Relaxed structures from a DFT study of the reaction GeH2* → Ge* + H2(g) (elimination from an adsorbed fragment; the group's H leaves with one of its own H atoms) bridging the two atoms of one dimer (Ge and Ge) on otherwise clean Ge(001)-2×1

They can include metastable forms and reference structures, such as a clean host or a free molecule. Learned potentials proposed many of the starting structures, and made any amorphous part.

A slab (Ge113H32), relaxed in r2SCAN+rVV10 with the first 64 atoms held:
145
Lattice="16.001 0 0 0 16.001 0 0 0 25" pbc="T T F"
H 2 0.829 6
H 6 0.829 6
H 10.001 0.829 6
H 14.001 0.829 6
H 2 3.171 6
H 6 3.171 6
H 10.001 3.171 6
H 14.001 3.171 6
H 2 4.829 6
H 6 4.829 6
H 10.001 4.829 6
H 14.001 4.829 6
H 2 7.171 6
H 6 7.171 6
H 10.001 7.171 6
H 14.001 7.171 6
H 2 8.83 6
H 6 8.83 6
H 10.001 8.83 6
H 14.001 8.83 6
H 2 11.172 6
H 6 11.172 6
H 10.001 11.172 6
H 14.001 11.172 6
H 2 12.83 6
H 6 12.83 6
H 10.001 12.83 6
H 14.001 12.83 6
H 2 15.172 6
H 6 15.172 6
H 10.001 15.172 6
H 14.001 15.172 6
Ge 2 2 7
Ge 6 2 7
Ge 10.001 2 7
Ge 14.001 2 7
Ge 2 6 7
Ge 6 6 7
Ge 10.001 6 7
Ge 14.001 6 7
Ge 2 10.001 7
Ge 6 10.001 7
Ge 10.001 10.001 7
Ge 14.001 10.001 7
Ge 2 14.001 7
Ge 6 14.001 7
Ge 10.001 14.001 7
Ge 14.001 14.001 7
Ge 0 2 8.414
Ge 4 2 8.414
Ge 8.001 2 8.414
Ge 12.001 2 8.414
Ge 0 6 8.414
Ge 4 6 8.414
Ge 8.001 6 8.414
Ge 12.001 6 8.414
Ge 0 10.001 8.414
Ge 4 10.001 8.414
Ge 8.001 10.001 8.414
Ge 12.001 10.001 8.414
Ge 0 14.001 8.414
Ge 4 14.001 8.414
Ge 8.001 14.001 8.414
Ge 12.001 14.001 8.414
Ge 4.021 -0.001 9.829
Ge 7.945 0 9.83
Ge 12.012 -0.001 9.831
Ge 15.943 0.002 9.819
Ge 4.061 4 9.823
Ge 7.985 3.999 9.817
Ge 12.066 4 9.821
Ge 15.984 4.002 9.827
Ge 4.008 7.997 9.823
Ge 7.948 7.999 9.826
Ge 12.02 8.001 9.825
Ge 15.934 7.999 9.825
Ge 4.052 12.005 9.814
Ge 7.988 12.003 9.824
Ge 12.056 11.998 9.828
Ge 15.986 12.003 9.82
Ge 1.972 0.002 11.143
Ge 2.032 4.002 11.144
Ge 10.027 4.009 11.128
Ge 1.964 7.999 11.146
Ge 2.028 12.004 11.142
Ge 9.979 8.004 11.151
Ge 10.023 11.992 11.159
Ge 9.97 15.996 11.167
Ge 5.981 -0.001 11.338
Ge 13.979 0.009 11.321
Ge 6.033 3.996 11.325
Ge 14.027 4.01 11.336
Ge 5.973 7.996 11.317
Ge 13.97 8.005 11.34
Ge 6.018 12.023 11.304
Ge 14.032 12.009 11.32
Ge 2.005 2.003 12.532
Ge 10.018 2.017 12.533
Ge 1.998 6 12.539
Ge 10.043 6.002 12.519
Ge 1.991 10.004 12.529
Ge 10.025 9.99 12.547
Ge 2.007 14.003 12.534
Ge 10.016 13.987 12.563
Ge 5.952 10.02 12.734
Ge 6.008 2.002 12.797
Ge 14.007 2.004 12.788
Ge 5.993 5.998 12.785
Ge 13.983 6.003 12.811
Ge 14 10.018 12.784
Ge 6.013 13.997 12.801
Ge 14.013 14.014 12.774
Ge 8.028 9.934 14.05
Ge 0.092 1.873 14.126
Ge 8.102 1.853 14.128
Ge 3.916 2.129 14.129
Ge 11.926 2.129 14.133
Ge 3.914 5.866 14.135
Ge 11.872 5.872 14.144
Ge 8.119 6.012 14.083
Ge 0.081 6.13 14.132
Ge 0.081 9.875 14.124
Ge 3.902 10.134 14.121
Ge 11.909 10.088 14.118
Ge 3.92 13.868 14.129
Ge 11.954 13.865 14.139
Ge 0.09 14.134 14.121
Ge 8.101 14.094 14.156
Ge 0.983 4.002 14.92
Ge 3.015 8 14.911
Ge 0.983 12.004 14.911
Ge 3.018 15.998 14.912
Ge 11.036 15.989 14.894
Ge 9.055 3.939 14.96
Ge 9.025 11.971 14.958
Ge 11.478 7.987 15.357
Ge 8.502 8.008 15.492
Ge 0.627 0 15.738
Ge 3.377 3.995 15.747
Ge 0.624 8.005 15.739
Ge 3.377 12.001 15.742
Ge 8.655 15.986 15.733
Ge 11.439 3.993 15.774
Ge 11.43 11.968 15.757
Ge 10.106 9.191 16.896
